Relaxed surfaces of FeBCoAl (F-43m)

Miller indices refer to the conventional cell with roughly a = 5.2 Å. A slab's termination, or an adsorbate's site, needn't be the most stable one. Unless it was free, the lattice is the bulk crystal's, which may come from another functional.

A (100) slab (8 Al, 8 B, 8 Co and 8 Fe atoms), relaxed in RPBE with the first 12 atoms held:
32
Lattice="5.3954 0 0 0 5.3954 0 0 0 24.9309" pbc="T T F"
B 1.349 1.349 11.117
Al 4.047 1.349 11.117
Al 1.349 4.047 11.117
B 4.047 4.047 11.117
Co 0 0 12.465
Fe 2.698 0 12.465
Fe 0 2.698 12.465
Co 2.698 2.698 12.465
Al 1.349 1.349 13.814
B 4.047 1.349 13.814
B 1.349 4.047 13.814
Al 4.047 4.047 13.814
Al 2.227 0.627 7.556
Al 4.925 4.771 7.565
Fe 0.511 2.341 7.678
Co 3.288 3.001 7.674
B 4.151 1.453 8.721
B 1.405 3.938 8.712
Fe 0.45 0.481 9.537
Co 3.125 4.954 9.536
Fe 2.247 2.297 9.633
Co 5.026 3.078 9.727
Co 3.067 0.38 15.204
Fe 0.451 4.995 15.298
Co 4.968 2.256 15.395
Fe 2.248 3.178 15.394
B 1.293 1.24 16.219
B 3.942 4.15 16.21
Co 4.805 0.303 17.257
Fe 2.187 5.039 17.253
Al 3.168 2.073 17.366
Al 0.47 3.325 17.375

A (100) slab (8 Al, 8 B, 8 Co and 8 Fe atoms), relaxed in RPBE with the first 18 atoms held:
32
Lattice="5.3954 0 0 0 5.3954 0 0 0 24.9309" pbc="T T F"
Al 2.227 0.627 6.306
Al 4.925 4.771 6.315
Fe 0.511 2.341 6.428
Co 3.288 3.001 6.424
B 4.151 1.453 7.471
B 1.405 3.938 7.462
Fe 0.45 0.481 8.287
Co 3.125 4.954 8.286
Fe 2.247 2.297 8.383
Co 5.026 3.078 8.477
B 1.349 1.349 9.867
Al 4.047 1.349 9.867
Al 1.349 4.047 9.867
B 4.047 4.047 9.867
Co 0 0 11.215
Fe 2.698 0 11.215
Fe 0 2.698 11.215
Co 2.698 2.698 11.215
B 4.078 1.391 12.223
B 1.347 3.996 12.206
Al 4.063 4.016 12.646
Al 1.346 1.394 12.656
Co 3.215 0.49 13.89
Fe 0.563 4.923 13.96
Co 4.975 2.243 14.059
Fe 2.239 3.256 14.055
B 1.321 1.229 14.905
B 3.99 4.196 14.89
Co 4.891 0.37 15.881
Fe 2.228 5.023 15.886
Al 3.189 2.103 16.015
Al 0.486 3.308 16.051

A (100) slab with CO2H added as an adsorbate (16 Al, 16 B, 1 C, 16 Co, 16 Fe, 1 H and 2 O atoms), relaxed in RPBE with the first 36 atoms held:
68
Lattice="5.3954 5.3954 0 -5.3954 5.3954 0 0 0 24.9309" pbc="T T F"
Al -0.47 4.771 6.315
Al -3.168 6.023 6.306
Al 2.227 6.023 6.306
Al -0.47 10.166 6.315
Fe 0.511 2.341 6.428
Co -2.107 3.001 6.424
Fe 0.511 7.737 6.428
Co -2.107 8.397 6.424
B -1.244 1.453 7.471
B 1.405 3.938 7.462
B -1.244 6.848 7.471
B 1.405 9.334 7.462
Fe 0.45 0.481 8.287
Co -2.27 4.954 8.286
Co 3.125 4.954 8.286
Fe 0.45 5.876 8.287
Fe 2.247 2.297 8.383
Fe 2.247 7.692 8.383
Co -0.369 3.078 8.477
Co -0.369 8.474 8.477
Al -1.349 1.349 9.867
B 1.349 1.349 9.867
Al -4.047 4.047 9.867
B -1.349 4.047 9.867
Al 1.349 4.047 9.867
B 4.047 4.047 9.867
Al -1.349 6.744 9.867
B 1.349 6.744 9.867
Co 0 0 11.215
Co -2.698 2.698 11.215
Fe 0 2.698 11.215
Co 2.698 2.698 11.215
Fe -2.698 5.395 11.215
Co 0 5.395 11.215
Fe 2.698 5.395 11.215
Fe 0 8.093 11.215
B -1.332 1.393 12.215
B 1.375 3.987 12.207
B -1.312 6.789 12.227
B 1.348 9.405 12.2
Al -1.338 4.017 12.632
Al 1.357 1.395 12.664
Al 1.338 6.789 12.661
Al -1.341 9.402 12.65
Fe 0.587 4.889 13.923
Co -2.173 5.881 13.883
Co 3.216 5.861 13.902
Co -0.431 2.213 14.023
Fe -3.163 3.249 14.032
Fe -4.841 4.939 13.971
Fe 2.265 3.205 14.118
Co -0.437 7.651 14.094
B -1.403 4.188 14.856
B 4.008 4.187 14.889
B -4.043 6.64 14.948
B 1.297 6.593 14.894
Co -0.515 5.748 15.848
Fe -3.13 4.996 15.873
Fe 2.233 4.989 15.931
Co 4.893 5.765 15.889
Al 0.431 3.341 15.972
Al 3.185 7.492 15.985
Al 0.544 8.692 16.03
Al -2.196 7.439 16.133
C 2.441 4.133 17.626
O 2.922 2.927 17.764
H 1.841 5.594 18.65
O 2.18 4.695 18.828

A (100) slab with CO2H added as an adsorbate (16 Al, 16 B, 1 C, 16 Co, 16 Fe, 1 H and 2 O atoms), relaxed in RPBE with the first 36 atoms held:
68
Lattice="5.3954 5.3954 0 -5.3954 5.3954 0 0 0 24.9309" pbc="T T F"
Al -0.47 4.771 6.315
Al -3.168 6.023 6.306
Al 2.227 6.023 6.306
Al -0.47 10.166 6.315
Fe 0.511 2.341 6.428
Co -2.107 3.001 6.424
Fe 0.511 7.737 6.428
Co -2.107 8.397 6.424
B -1.244 1.453 7.471
B 1.405 3.938 7.462
B -1.244 6.848 7.471
B 1.405 9.334 7.462
Fe 0.45 0.481 8.287
Co -2.27 4.954 8.286
Co 3.125 4.954 8.286
Fe 0.45 5.876 8.287
Fe 2.247 2.297 8.383
Fe 2.247 7.692 8.383
Co -0.369 3.078 8.477
Co -0.369 8.474 8.477
Al -1.349 1.349 9.867
B 1.349 1.349 9.867
Al -4.047 4.047 9.867
B -1.349 4.047 9.867
Al 1.349 4.047 9.867
B 4.047 4.047 9.867
Al -1.349 6.744 9.867
B 1.349 6.744 9.867
Co 0 0 11.215
Co -2.698 2.698 11.215
Fe 0 2.698 11.215
Co 2.698 2.698 11.215
Fe -2.698 5.395 11.215
Co 0 5.395 11.215
Fe 2.698 5.395 11.215
Fe 0 8.093 11.215
B -1.311 1.398 12.225
B 1.351 4.01 12.223
B -1.307 6.773 12.231
B 1.348 9.397 12.197
Al -1.33 4.019 12.638
Al 1.335 6.783 12.645
Al -1.334 9.4 12.643
Al 1.334 1.415 12.679
Co 3.215 5.871 13.849
Co -2.196 5.88 13.888
Fe -3.16 3.255 14.023
Fe -4.822 4.927 13.958
Fe 0.546 4.921 13.964
Co -0.441 2.281 14.115
Fe 2.257 3.264 14.113
Co -0.411 7.644 14.074
B -1.385 4.2 14.871
B 3.999 4.184 14.88
B -4.069 6.592 14.942
B 1.303 6.651 14.88
Fe -3.138 4.964 15.899
Fe 2.248 5.15 15.866
Co 4.848 5.721 15.874
Al 0.575 3.257 16.021
Co -0.454 5.711 16.011
Al -2.136 7.413 15.952
Al 3.158 7.513 15.982
Al 0.478 8.726 16.054
C -0.215 4.895 17.682
O 0.211 3.665 17.814
H -0.8 6.362 18.693
O -0.458 5.466 18.878

A (100) slab with CO2H added as an adsorbate (16 Al, 16 B, 1 C, 16 Co, 16 Fe, 1 H and 2 O atoms), relaxed in RPBE with the first 36 atoms held:
68
Lattice="5.3954 5.3954 0 -5.3954 5.3954 0 0 0 24.9309" pbc="T T F"
Al -0.47 4.771 6.315
Al -3.168 6.023 6.306
Al 2.227 6.023 6.306
Al -0.47 10.166 6.315
Fe 0.511 2.341 6.428
Co -2.107 3.001 6.424
Fe 0.511 7.737 6.428
Co -2.107 8.397 6.424
B -1.244 1.453 7.471
B 1.405 3.938 7.462
B -1.244 6.848 7.471
B 1.405 9.334 7.462
Fe 0.45 0.481 8.287
Co -2.27 4.954 8.286
Co 3.125 4.954 8.286
Fe 0.45 5.876 8.287
Fe 2.247 2.297 8.383
Fe 2.247 7.692 8.383
Co -0.369 3.078 8.477
Co -0.369 8.474 8.477
Al -1.349 1.349 9.867
B 1.349 1.349 9.867
Al -4.047 4.047 9.867
B -1.349 4.047 9.867
Al 1.349 4.047 9.867
B 4.047 4.047 9.867
Al -1.349 6.744 9.867
B 1.349 6.744 9.867
Co 0 0 11.215
Co -2.698 2.698 11.215
Fe 0 2.698 11.215
Co 2.698 2.698 11.215
Fe -2.698 5.395 11.215
Co 0 5.395 11.215
Fe 2.698 5.395 11.215
Fe 0 8.093 11.215
B -1.321 1.39 12.216
B 1.361 3.974 12.199
B -1.319 6.765 12.236
B 1.349 9.402 12.2
Al -1.336 4.028 12.645
Al 1.351 6.81 12.637
Al 1.356 1.403 12.664
Al -1.342 9.395 12.67
Fe 0.603 4.931 13.887
Co -2.206 5.872 13.921
Co 3.223 5.875 13.879
Co -0.43 2.231 14.029
Fe -3.153 3.257 14.048
Fe -4.822 4.934 13.967
Fe 2.237 3.229 14.147
Co -0.426 7.618 14.074
B -1.451 4.19 14.893
B 3.977 4.205 14.933
B -4.053 6.613 14.928
B 1.33 6.657 14.86
Co -0.434 5.688 15.83
Fe 2.16 5.118 15.875
Co 4.867 5.812 15.857
Al 0.446 3.323 15.988
Fe -3.148 5.014 16.006
Al -2.15 7.461 16.021
Al 3.169 7.514 16.021
Al 0.514 8.722 15.994
O -2.436 7.545 17.893
O -3.065 5.357 17.961
C -2.794 6.463 18.5
H -2.864 6.525 19.6

A (100) slab with CO2H added as an adsorbate (16 Al, 16 B, 1 C, 16 Co, 16 Fe, 1 H and 2 O atoms), relaxed in RPBE with the first 36 atoms held:
68
Lattice="5.3954 5.3954 0 -5.3954 5.3954 0 0 0 24.9309" pbc="T T F"
Al -0.47 4.771 6.315
Al -3.168 6.023 6.306
Al 2.227 6.023 6.306
Al -0.47 10.166 6.315
Fe 0.511 2.341 6.428
Co -2.107 3.001 6.424
Fe 0.511 7.737 6.428
Co -2.107 8.397 6.424
B -1.244 1.453 7.471
B 1.405 3.938 7.462
B -1.244 6.848 7.471
B 1.405 9.334 7.462
Fe 0.45 0.481 8.287
Co -2.27 4.954 8.286
Co 3.125 4.954 8.286
Fe 0.45 5.876 8.287
Fe 2.247 2.297 8.383
Fe 2.247 7.692 8.383
Co -0.369 3.078 8.477
Co -0.369 8.474 8.477
Al -1.349 1.349 9.867
B 1.349 1.349 9.867
Al -4.047 4.047 9.867
B -1.349 4.047 9.867
Al 1.349 4.047 9.867
B 4.047 4.047 9.867
Al -1.349 6.744 9.867
B 1.349 6.744 9.867
Co 0 0 11.215
Co -2.698 2.698 11.215
Fe 0 2.698 11.215
Co 2.698 2.698 11.215
Fe -2.698 5.395 11.215
Co 0 5.395 11.215
Fe 2.698 5.395 11.215
Fe 0 8.093 11.215
B -1.298 1.411 12.234
B 1.371 3.984 12.201
B -1.308 6.775 12.217
B 1.337 9.41 12.196
Al 1.347 6.79 12.628
Al 1.347 1.423 12.688
Al -1.324 4.009 12.654
Al -1.367 9.39 12.665
Fe 0.605 4.91 13.906
Co -2.173 5.889 13.89
Co 3.254 5.883 13.851
Fe -3.183 3.261 14.005
Fe -4.847 4.952 13.971
Co -0.425 7.649 14.051
Co -0.399 2.27 14.157
Fe 2.23 3.236 14.244
B 1.324 6.696 14.837
B -1.369 4.183 14.905
B 3.965 4.177 14.924
B -4.025 6.623 14.958
Co -0.413 5.777 15.833
Fe -3.122 4.933 15.855
Fe 2.198 5.229 15.863
Co 4.82 5.7 15.886
Al 3.166 7.576 15.993
Al 0.493 8.691 16.045
Al 0.482 3.414 16.105
Al -2.172 7.38 16.122
O 0.656 2.928 17.944
O -2.531 7.784 17.972
C 1.748 2.632 18.532
H 1.719 2.581 19.634
